Relaxed surfaces of Sc4O5 (I4/m)

Miller indices refer to the conventional cell with roughly a = 7.0 Å, c = 4.4 Å. A slab's termination, or an adsorbate's site, needn't be the most stable one. Unless it was free, the lattice is the bulk crystal's, which may come from another functional.

A (001) slab with Sc2 beyond the crystal's formula (50 O and 42 Sc atoms), relaxed in r2SCAN:
92
Lattice="6.9479 0 0 0 13.8959 0 0 0 27.8987" pbc="T T F"
O 3.496 3.448 9.394
O 3.452 10.448 9.394
Sc 0 6.948 9.512
O 2.269 0.755 9.605
O 6.232 2.239 9.636
Sc 1.419 2.74 9.65
O 0.705 4.829 9.579
Sc 2.787 5.529 9.642
O 4.854 6.264 9.616
O 2.094 7.632 9.617
Sc 4.161 8.367 9.642
O 6.243 9.067 9.579
Sc 5.529 11.156 9.65
O 0.716 11.657 9.636
O 4.679 13.141 9.605
Sc 4.269 1.383 9.653
Sc 5.52 4.202 9.653
Sc 1.428 9.694 9.652
Sc 2.679 12.514 9.653
O 0 6.948 11.639
O 4.191 1.304 11.73
O 1.314 2.769 11.748
O 5.634 11.127 11.748
O 2.757 12.592 11.73
O 0 0 11.769
Sc 2.017 0.733 11.772
Sc 6.238 2.001 11.796
O 5.664 4.19 11.756
Sc 0.77 4.861 11.797
O 2.768 5.657 11.777
Sc 4.873 6.196 11.826
Sc 2.075 7.7 11.827
O 4.18 8.239 11.777
Sc 6.178 9.035 11.797
O 1.284 9.706 11.755
Sc 0.71 11.895 11.796
Sc 4.931 13.163 11.772
O 2.186 0.71 13.925
Sc 4.213 1.443 13.931
O 6.236 2.186 13.932
Sc 1.443 2.736 13.934
O 3.474 3.474 13.949
O 3.474 10.422 13.949
Sc 5.505 11.16 13.934
O 0.712 11.71 13.932
Sc 2.735 12.452 13.931
O 4.762 13.186 13.925
Sc 5.505 4.212 13.965
O 0.712 4.762 13.967
Sc 2.735 5.505 13.968
O 4.762 6.238 13.973
O 2.186 7.658 13.973
Sc 4.213 8.391 13.968
O 6.236 9.134 13.967
Sc 1.443 9.684 13.965
Sc 2.075 0.752 16.072
O 4.18 1.291 16.122
Sc 6.178 2.087 16.102
O 1.284 2.758 16.143
Sc 0.71 4.947 16.102
Sc 4.93 6.215 16.126
O 0 6.948 16.13
Sc 2.017 7.681 16.126
Sc 6.238 8.949 16.102
O 5.664 11.138 16.143
Sc 0.77 11.809 16.102
O 2.768 12.604 16.122
Sc 4.873 13.143 16.072
O 5.633 4.179 16.151
O 2.757 5.644 16.169
O 4.191 8.252 16.169
O 1.314 9.717 16.151
O 0 0 16.26
Sc 1.428 2.746 18.246
Sc 5.529 4.208 18.249
Sc 2.679 5.565 18.246
Sc 4.269 8.33 18.246
Sc 1.418 9.688 18.249
Sc 5.52 11.15 18.246
O 2.094 0.684 18.283
Sc 4.161 1.419 18.257
O 6.243 2.119 18.32
O 0.716 4.709 18.263
O 4.679 6.192 18.294
O 2.269 7.703 18.294
O 6.232 9.186 18.263
O 0.705 11.777 18.32
Sc 2.787 12.477 18.257
O 4.854 13.212 18.282
Sc 0 0 18.387
O 3.452 3.499 18.504
O 3.496 10.396 18.505

A (001) slab with Sc4O3 beyond the crystal's formula (48 O and 40 Sc atoms), relaxed in r2SCAN:
88
Lattice="6.9479 0 0 0 13.8959 0 0 0 23.5658" pbc="T T F"
O 0 6.948 7.234
O 5.729 4.24 7.441
O 1.219 9.656 7.441
Sc 2.166 0.878 7.467
O 4.253 1.188 7.455
Sc 6.105 2.179 7.463
O 1.199 2.74 7.472
Sc 0.79 4.898 7.526
O 2.742 5.727 7.452
Sc 4.867 6.175 7.519
Sc 2.081 7.721 7.519
O 4.206 8.169 7.452
Sc 6.158 8.998 7.526
O 5.749 11.156 7.472
Sc 0.843 11.717 7.463
O 2.695 12.708 7.455
Sc 4.782 13.018 7.467
O 2.183 0.724 9.573
Sc 4.218 1.43 9.646
O 6.235 2.181 9.576
Sc 1.444 2.749 9.647
O 3.476 3.461 9.61
Sc 5.489 4.2 9.643
O 0.704 4.781 9.587
Sc 2.76 5.485 9.641
O 4.783 6.247 9.587
O 2.164 7.649 9.587
Sc 4.188 8.411 9.641
O 6.244 9.115 9.587
Sc 1.459 9.696 9.643
O 3.472 10.435 9.61
Sc 5.504 11.147 9.647
O 0.713 11.715 9.576
Sc 2.73 12.466 9.646
O 4.765 13.172 9.573
O 0 0 11.783
Sc 2.032 0.748 11.783
O 4.186 1.289 11.783
Sc 6.203 2.03 11.783
O 1.287 2.767 11.783
O 5.661 4.186 11.783
Sc 0.744 4.918 11.783
O 2.763 5.665 11.783
Sc 4.916 6.203 11.783
O 0 6.948 11.783
Sc 2.032 7.692 11.783
O 4.185 8.231 11.783
Sc 6.204 8.978 11.783
O 1.287 9.71 11.783
O 5.661 11.129 11.783
Sc 0.745 11.866 11.783
O 2.762 12.607 11.783
Sc 4.916 13.148 11.783
Sc 4.218 1.43 13.92
Sc 1.444 2.749 13.919
Sc 5.489 4.2 13.923
Sc 2.76 5.485 13.925
Sc 4.188 8.411 13.925
Sc 1.459 9.696 13.923
Sc 5.504 11.147 13.919
Sc 2.73 12.466 13.92
O 2.183 0.724 13.993
O 6.235 2.181 13.99
O 3.476 3.461 13.956
O 0.704 4.781 13.979
O 4.783 6.247 13.979
O 2.164 7.649 13.979
O 6.244 9.115 13.979
O 3.472 10.435 13.956
O 0.713 11.715 13.99
O 4.765 13.172 13.993
Sc 0.79 4.898 16.04
Sc 4.867 6.175 16.047
Sc 2.081 7.721 16.047
Sc 6.158 8.998 16.04
Sc 2.166 0.878 16.099
O 4.253 1.188 16.111
Sc 6.105 2.179 16.103
O 1.199 2.74 16.094
O 5.729 4.24 16.125
O 2.742 5.727 16.114
O 4.206 8.169 16.114
O 1.219 9.656 16.125
O 5.749 11.156 16.094
Sc 0.843 11.717 16.103
O 2.695 12.708 16.111
Sc 4.782 13.018 16.099
O 0 6.948 16.332

A (001) slab with Sc6O3 beyond the crystal's formula (48 O and 42 Sc atoms), relaxed in r2SCAN:
90
Lattice="6.9479 0 0 0 13.8959 0 0 0 27.8987" pbc="T T F"
O 3.495 3.435 9.387
O 3.463 10.462 9.388
O 0.702 4.817 9.541
Sc 0.021 6.929 9.517
O 2.26 0.755 9.616
O 6.227 2.227 9.639
O 4.868 6.245 9.578
O 2.118 7.609 9.58
Sc 4.168 8.379 9.61
Sc 1.454 9.704 9.628
Sc 5.531 11.203 9.591
O 0.71 11.648 9.634
O 4.679 13.157 9.617
Sc 4.26 1.379 9.667
Sc 1.415 2.733 9.662
Sc 5.514 4.188 9.686
Sc 2.801 5.522 9.683
Sc 2.679 12.5 9.661
O 4.187 1.295 11.743
O 0.012 6.923 11.673
O 5.645 11.13 11.745
O 2.759 12.58 11.734
Sc 2.013 0.72 11.782
Sc 6.238 1.985 11.803
O 1.31 2.759 11.753
O 5.663 4.182 11.766
Sc 0.768 4.869 11.786
O 2.779 5.653 11.785
Sc 4.885 6.213 11.81
Sc 2.07 7.707 11.803
O 4.177 8.246 11.774
Sc 6.186 9.022 11.805
O 1.304 9.717 11.763
Sc 0.713 11.867 11.795
Sc 4.925 13.149 11.778
O 6.945 13.884 11.775
O 2.187 0.704 13.934
Sc 4.21 1.447 13.941
O 6.231 2.191 13.937
Sc 1.44 2.731 13.94
O 3.474 3.474 13.949
O 3.474 10.422 13.949
Sc 5.507 11.159 13.937
O 0.715 11.703 13.93
Sc 2.739 12.449 13.937
O 4.762 13.183 13.939
Sc 5.508 4.217 13.959
O 0.717 4.757 13.961
Sc 2.738 5.501 13.958
O 4.761 6.244 13.964
O 2.186 7.661 13.96
Sc 4.209 8.395 13.961
O 6.233 9.141 13.968
Sc 1.441 9.685 13.962
Sc 2.063 0.735 16.089
O 4.169 1.295 16.113
Sc 6.18 2.079 16.112
O 1.285 2.766 16.133
O 5.638 4.188 16.146
Sc 0.709 4.963 16.095
Sc 4.935 6.228 16.116
O 0.003 6.96 16.124
Sc 2.023 7.695 16.12
Sc 6.235 8.976 16.104
O 5.644 11.127 16.136
Sc 0.762 11.822 16.094
O 2.771 12.598 16.125
Sc 4.878 13.137 16.096
O 6.936 0.025 16.226
O 2.761 5.653 16.156
O 4.189 8.263 16.165
O 1.303 9.714 16.153
Sc 4.147 1.426 18.216
Sc 1.434 2.759 18.213
Sc 5.532 4.215 18.237
Sc 2.688 5.569 18.232
Sc 4.269 8.344 18.237
O 2.08 0.703 18.321
O 0.721 4.721 18.26
O 4.688 6.193 18.282
O 2.269 7.686 18.282
O 6.238 9.196 18.264
Sc 1.417 9.641 18.308
Sc 5.494 11.14 18.271
Sc 2.78 12.465 18.288
O 4.83 13.235 18.319
Sc 6.927 0.019 18.381
O 6.246 2.131 18.357
O 3.453 3.513 18.511
O 3.485 10.382 18.51

A (001) slab with Sc4O3 beyond the crystal's formula (23 O and 20 Sc atoms), relaxed in r2SCAN:
43
Lattice="6.9479 0 0 0 6.9479 0 0 0 23.5658" pbc="T T F"
Sc 2.159 0.853 7.47
O 4.241 1.196 7.453
Sc 6.095 2.159 7.47
O 1.196 2.707 7.453
O 5.752 4.241 7.453
Sc 0.853 4.789 7.47
O 2.707 5.752 7.453
Sc 4.789 6.095 7.47
O 2.183 0.713 9.581
Sc 4.21 1.441 9.645
O 6.235 2.183 9.581
Sc 1.441 2.738 9.645
O 3.474 3.474 9.602
Sc 5.507 4.21 9.645
O 0.713 4.765 9.581
Sc 2.738 5.507 9.645
O 4.765 6.235 9.581
O 0 0 11.783
Sc 2.031 0.744 11.783
O 4.185 1.291 11.783
Sc 6.204 2.031 11.783
O 1.291 2.763 11.783
O 5.657 4.185 11.783
Sc 0.744 4.917 11.783
O 2.763 5.657 11.783
Sc 4.917 6.204 11.783
Sc 4.21 1.441 13.921
Sc 1.441 2.738 13.921
Sc 5.507 4.21 13.921
Sc 2.738 5.507 13.921
O 2.183 0.713 13.985
O 6.235 2.183 13.985
O 3.474 3.474 13.964
O 0.713 4.765 13.985
O 4.765 6.235 13.985
Sc 2.159 0.853 16.095
O 4.241 1.196 16.113
Sc 6.095 2.159 16.095
O 1.196 2.707 16.113
O 5.752 4.241 16.113
Sc 0.853 4.789 16.095
O 2.707 5.752 16.113
Sc 4.789 6.095 16.095

A (001) slab with Sc6O beyond the crystal's formula (46 O and 42 Sc atoms), relaxed in r2SCAN:
88
Lattice="6.9479 0 0 0 13.8959 0 0 0 27.8987" pbc="T T F"
O 3.497 3.411 9.397
O 3.464 10.494 9.402
Sc 0.035 6.951 9.493
O 6.233 2.214 9.642
Sc 5.524 4.174 9.632
O 0.727 4.809 9.559
Sc 2.802 5.503 9.617
O 2.138 7.629 9.561
Sc 4.161 8.415 9.579
Sc 1.457 9.727 9.637
Sc 5.541 11.245 9.598
O 0.708 11.672 9.646
O 4.673 13.172 9.629
O 2.251 0.751 9.651
Sc 4.255 1.393 9.68
Sc 1.417 2.735 9.664
Sc 2.675 12.509 9.675
O 1.318 2.764 11.741
O 0.05 6.923 11.687
O 5.643 11.136 11.743
O 2.753 12.602 11.748
Sc 2.009 0.73 11.809
O 4.191 1.299 11.75
Sc 6.234 2.025 11.81
O 5.682 4.179 11.776
Sc 0.766 4.897 11.764
O 2.775 5.655 11.766
Sc 4.906 6.234 11.777
Sc 2.08 7.701 11.766
O 4.164 8.279 11.786
Sc 6.19 8.989 11.77
O 1.295 9.729 11.773
Sc 0.708 11.869 11.815
Sc 4.925 13.157 11.799
O 6.945 13.891 11.8
O 2.194 0.706 13.947
Sc 4.219 1.456 13.946
O 3.486 3.476 13.938
Sc 5.508 4.217 13.942
O 0.731 4.764 13.946
Sc 2.749 5.515 13.939
O 2.189 7.67 13.938
Sc 5.501 11.152 13.934
O 0.702 11.696 13.945
O 6.246 2.2 13.954
Sc 1.447 2.744 13.965
O 4.759 6.226 13.961
Sc 4.199 8.381 13.96
O 6.217 9.132 13.953
Sc 1.44 9.679 13.956
O 3.462 10.42 13.961
Sc 2.729 12.44 13.953
O 4.754 13.19 13.952
O 0.003 0.005 16.099
Sc 2.023 0.739 16.099
Sc 6.24 2.027 16.083
O 5.653 4.167 16.126
Sc 0.758 4.907 16.129
O 2.784 5.617 16.113
Sc 4.868 6.195 16.133
Sc 2.042 7.662 16.122
O 4.173 8.241 16.132
Sc 6.182 8.999 16.135
O 1.266 9.717 16.123
Sc 0.714 11.871 16.088
O 2.757 12.597 16.149
Sc 4.939 13.166 16.09
O 4.195 1.294 16.151
O 1.305 2.76 16.155
O 6.898 6.973 16.212
O 5.63 11.132 16.158
Sc 4.273 1.387 18.223
Sc 5.531 11.161 18.235
Sc 2.693 12.503 18.218
O 4.697 13.145 18.247
O 2.275 0.724 18.27
O 6.24 2.224 18.253
Sc 1.407 2.651 18.3
Sc 5.491 4.169 18.262
Sc 2.787 5.481 18.32
O 4.81 6.267 18.337
Sc 4.146 8.393 18.281
O 6.221 9.087 18.339
Sc 1.424 9.722 18.267
O 0.714 11.682 18.257
Sc 6.913 6.945 18.406
O 3.484 3.402 18.497
O 3.451 10.485 18.501

A (312) slab (35 O and 28 Sc atoms), relaxed in r2SCAN:
63
Lattice="5.3694 0 0 1.8729 12.6261 0 0 0 25.3638" pbc="T T F"
O 2.684 12.016 7.71
Sc 5.383 4.334 7.85
Sc 2.013 7.372 7.817
O 3.504 0.975 7.961
O 0.85 2.591 8.144
O 3.546 4.139 8.462
Sc 1.982 10.341 8.488
Sc 4.407 11.991 8.66
Sc 5.304 0.882 8.761
O 1.016 5.778 8.763
Sc 2.658 2.427 9.065
O 3.52 7.08 9.119
O 6.402 8.582 9.37
O 3.641 10.134 9.624
O 6.168 11.603 9.788
Sc 2.778 5.317 9.975
O 1.807 0.667 10.103
Sc 5.325 6.886 10.19
O 4.422 1.906 10.505
Sc 2.76 8.402 10.635
O 1.908 3.524 10.838
Sc 5.422 9.903 10.826
O 4.519 5.079 11.138
O 1.737 6.617 11.398
Sc 3.611 0.206 11.506
Sc 0.848 1.74 11.698
O 4.573 8.176 11.772
Sc 3.661 3.294 12.041
O 1.769 9.558 12.164
Sc 0.91 4.851 12.294
O 4.608 11.105 12.474
O 0 0 12.682
O 2.635 1.521 12.89
Sc 6.333 7.775 13.069
O 5.474 3.068 13.2
Sc 3.581 9.332 13.322
O 2.669 4.45 13.592
Sc 6.395 10.886 13.665
Sc 3.632 12.42 13.857
O 5.506 6.009 13.966
O 2.723 7.547 14.226
Sc 1.82 2.723 14.538
O 5.334 9.102 14.526
Sc 4.482 4.224 14.729
O 2.821 10.72 14.859
Sc 1.918 5.741 15.173
O 5.435 11.96 15.261
Sc 4.464 7.309 15.389
O 1.074 1.023 15.576
O 3.601 2.492 15.74
O 0.84 4.044 15.994
O 3.722 5.546 16.244
Sc 4.584 10.199 16.299
O 6.227 6.849 16.601
Sc 1.938 11.744 16.603
Sc 2.835 0.635 16.704
Sc 5.26 2.285 16.876
O 3.697 8.487 16.901
O 6.392 10.036 17.22
O 3.739 11.651 17.403
Sc 5.229 5.254 17.547
Sc 1.859 8.292 17.514
O 4.558 0.611 17.654

A (141) slab (35 O and 28 Sc atoms), relaxed in r2SCAN:
63
Lattice="8.1473 0 0 0.4939 8.1734 0 0 0 25.6" pbc="T T F"
O 7.019 5.11 7.617
O 4.261 0.334 7.838
Sc 5.923 6.775 7.825
Sc 2.96 2.338 7.909
O 1.78 3.948 8.186
Sc 0.727 5.666 8.244
O 7.589 7.778 8.257
Sc 5.866 1.313 8.7
O 4.722 3.04 8.781
O 2.134 6.95 9.116
Sc 0.557 0.542 9.189
Sc 6.355 4.249 9.34
O 7.554 2.376 9.429
O 5.176 6.079 9.578
O 2.409 1.622 9.807
Sc 3.961 7.893 9.754
Sc 1.193 3.371 10.143
O 8.196 5.178 10.215
O 5.19 0.859 10.589
Sc 4.024 2.678 10.85
O 2.834 4.48 11.037
Sc 1.677 6.38 11.067
O 0.032 0.012 11.247
O 5.856 3.724 11.387
Sc 6.988 1.792 11.452
Sc 4.632 5.499 11.624
O 3.449 7.283 11.837
O 0.509 2.983 12.167
Sc 7.456 4.757 12.374
Sc 4.622 0.28 12.566
O 6.296 6.574 12.56
O 3.456 2.088 12.8
Sc 2.291 3.896 13.034
O 1.111 5.775 13.04
Sc 8.098 7.593 13.226
O 6.403 1.194 13.433
O 3.958 5.067 13.763
Sc 2.775 6.85 13.976
Sc 8.072 2.385 14.148
O 1.057 0.453 14.213
O 6.881 4.164 14.353
Sc 5.73 5.969 14.533
O 4.573 7.87 14.563
Sc 2.889 1.499 14.75
O 1.723 3.317 15.011
O 7.359 7.172 15.385
Sc 5.72 0.805 15.457
O 4.504 2.554 15.793
Sc 3.446 4.456 15.846
O 2.231 6.27 16.022
O 7.506 1.8 16.171
Sc 1.052 8.101 16.26
Sc 6.356 3.635 16.411
O 5.273 5.4 16.484
O 2.191 1.136 16.819
Sc 1.047 2.863 16.9
O 7.965 4.572 17.343
O 5.133 0.228 17.414
Sc 6.68 6.684 17.356
Sc 3.953 1.838 17.691
O 2.652 3.843 17.762
Sc 1.484 5.575 17.775
O 8.535 7.24 17.983

A (211) slab (25 O and 20 Sc atoms), relaxed in r2SCAN with the first 13 atoms held:
45
Lattice="5.3694 0 0 -2.6224 7.7137 0 0 0 27.5902" pbc="T T F"
Sc 0.037 3.082 12.449
Sc 2.786 1.53 12.514
Sc 2.708 7.639 12.5
Sc 0.088 6.087 12.565
O 4.579 1.559 13.72
O -0.877 7.67 13.699
O 1.79 2.953 13.819
O -0.746 4.556 13.841
O 1.873 6.113 13.77
Sc 3.582 2.982 15.025
Sc 1.038 4.587 15.039
Sc -1.711 6.139 14.974
Sc 0.962 1.43 15.09
Sc 3.382 3.066 7.548
Sc 0.475 1.472 7.626
O 2.334 1.711 8.594
O -0.138 3.057 8.705
O -2.468 7.647 8.771
O 2.743 4.516 8.878
O 0.099 6.15 8.999
Sc 1.906 6.219 9.788
Sc 1.894 0.023 9.859
Sc -0.86 4.586 9.91
Sc 1.785 3.089 10.076
O 0.848 4.616 11.188
O -1.667 6.283 11.153
O 1.037 1.507 11.314
O 3.599 3.064 11.267
O 0.961 7.603 11.279
O 2.85 4.606 16.248
O 2.737 1.438 16.275
O -0.019 3.016 16.259
O 0.028 5.965 16.39
O -2.479 7.612 16.372
Sc 4.479 1.479 17.485
Sc 1.877 5.979 17.545
Sc -0.646 7.638 17.542
Sc -0.84 4.494 17.761
O 3.669 2.935 18.714
O 0.99 4.513 18.702
O -1.719 6.171 18.749
O 1.132 7.625 18.706
O 0.853 1.253 18.785
Sc 1.841 2.894 19.373
Sc 2.73 7.543 19.902

A (411) slab (35 O and 28 Sc atoms), relaxed in r2SCAN with the first 24 atoms held:
63
Lattice="8.1473 0 0 -0.4939 8.1734 0 0 0 25.7997" pbc="T T F"
O 2.332 1.233 10.943
Sc 6.475 8.019 11.04
O 2.961 6.63 11.127
O 4.199 3.81 11.625
Sc 0.684 2.422 11.713
O 5.322 1.034 11.81
Sc 1.292 7.657 12.068
O 5.925 6.264 12.162
Sc 2.411 4.872 12.256
O 7.022 3.321 12.513
Sc 3.513 1.933 12.61
O -0.002 0.545 12.698
O 0.742 5.898 13.196
Sc 5.375 4.51 13.283
O 1.865 3.123 13.381
Sc 6.477 1.572 13.638
O 2.963 0.179 13.732
Sc 7.102 6.96 13.826
O 3.566 5.409 14.084
Sc 0.056 4.021 14.181
O 4.689 2.633 14.269
O 5.433 7.986 14.766
Sc 1.919 6.598 14.854
O 6.556 5.211 14.951
O 7.612 8.111 7.64
Sc 4.022 6.684 7.692
O 0.492 5.269 8.048
Sc 3.504 3.268 8.125
O 1.683 2.546 8.163
Sc 7.011 6.441 8.289
O 2.442 7.713 8.536
O 3.486 5.13 8.825
Sc 1.175 0.698 8.862
Sc 0.083 3.587 8.944
O 4.629 2.074 9.179
O 5.244 7.274 9.337
Sc 1.663 5.972 9.501
O 6.408 4.491 9.608
O 7.665 1.79 10.046
Sc 4.097 0.319 10.113
O 0.115 7.215 10.22
Sc 4.81 5.565 10.522
Sc 5.861 2.806 10.644
O 1.208 4.191 10.61
Sc 3.011 3.631 15.232
O 7.646 2.271 15.315
Sc 4.109 0.884 15.366
Sc 4.747 6.148 15.755
O 0.15 7.439 15.761
O 1.202 4.683 15.892
O 2.445 1.922 16.313
Sc 7.159 0.489 16.439
O 3.101 7.305 16.518
O 4.248 4.364 16.707
Sc 7.513 5.665 16.753
Sc 0.602 2.905 16.964
O 5.35 1.301 17.134
Sc 1.91 0.249 17.336
O 5.934 6.887 17.387
Sc 5.337 3.188 17.784
O 7.169 3.96 17.765
O 0.237 1.175 17.877
Sc 4.272 7.828 18.194

A (231) slab (30 O and 24 Sc atoms), relaxed in r2SCAN:
54
Lattice="5.3694 0 0 -0.9988 11.0622 0 0 0 24.9369" pbc="T T F"
Sc 2.45 9.194 7.328
O 4.633 1.658 7.597
O 3.826 4.693 7.932
Sc 0.713 0.401 7.995
O 2.745 7.555 8.241
Sc -0.047 3.397 8.287
Sc 4.461 6.506 8.532
O 1.537 10.528 8.464
O 1.788 2.313 8.643
Sc 3.488 1.179 9.231
O 0.857 5.233 9.158
Sc 2.614 4.114 9.532
O 0.002 8.014 9.706
O 4.341 10.989 9.802
Sc 1.782 6.995 10.047
O 4.353 2.99 10.089
Sc 0.77 9.854 10.327
O 3.624 5.893 10.389
O 2.532 8.754 11.018
Sc -0.013 4.695 11.11
O 2.754 0.554 11.224
O 1.774 3.587 11.507
Sc 4.317 7.619 11.533
Sc 3.517 10.519 11.731
Sc 3.53 2.459 12.002
O 0.771 6.52 11.953
O -0.042 9.415 12.242
O -0.082 1.241 12.695
Sc 1.714 8.197 12.935
O 4.473 4.136 12.984
Sc 1.727 0.137 13.206
Sc 0.927 3.037 13.404
O 3.471 7.069 13.43
O 2.491 10.102 13.713
Sc -0.111 5.962 13.827
O 2.712 1.903 13.919
O 1.621 4.764 14.548
Sc 4.475 0.802 14.61
O 0.892 7.667 14.848
Sc 3.463 3.661 14.89
O -0.095 10.729 15.135
O -0.127 2.642 15.231
Sc 2.63 6.542 15.405
Sc 1.757 9.477 15.706
O 4.388 5.423 15.779
O 3.456 8.344 16.294
Sc 0.784 4.151 16.405
O 3.708 0.128 16.473
Sc -0.078 7.259 16.65
O 2.5 3.102 16.696
Sc -0.837 10.256 16.942
O 1.419 5.964 17.004
O 0.612 8.998 17.34
Sc 2.795 1.462 17.609
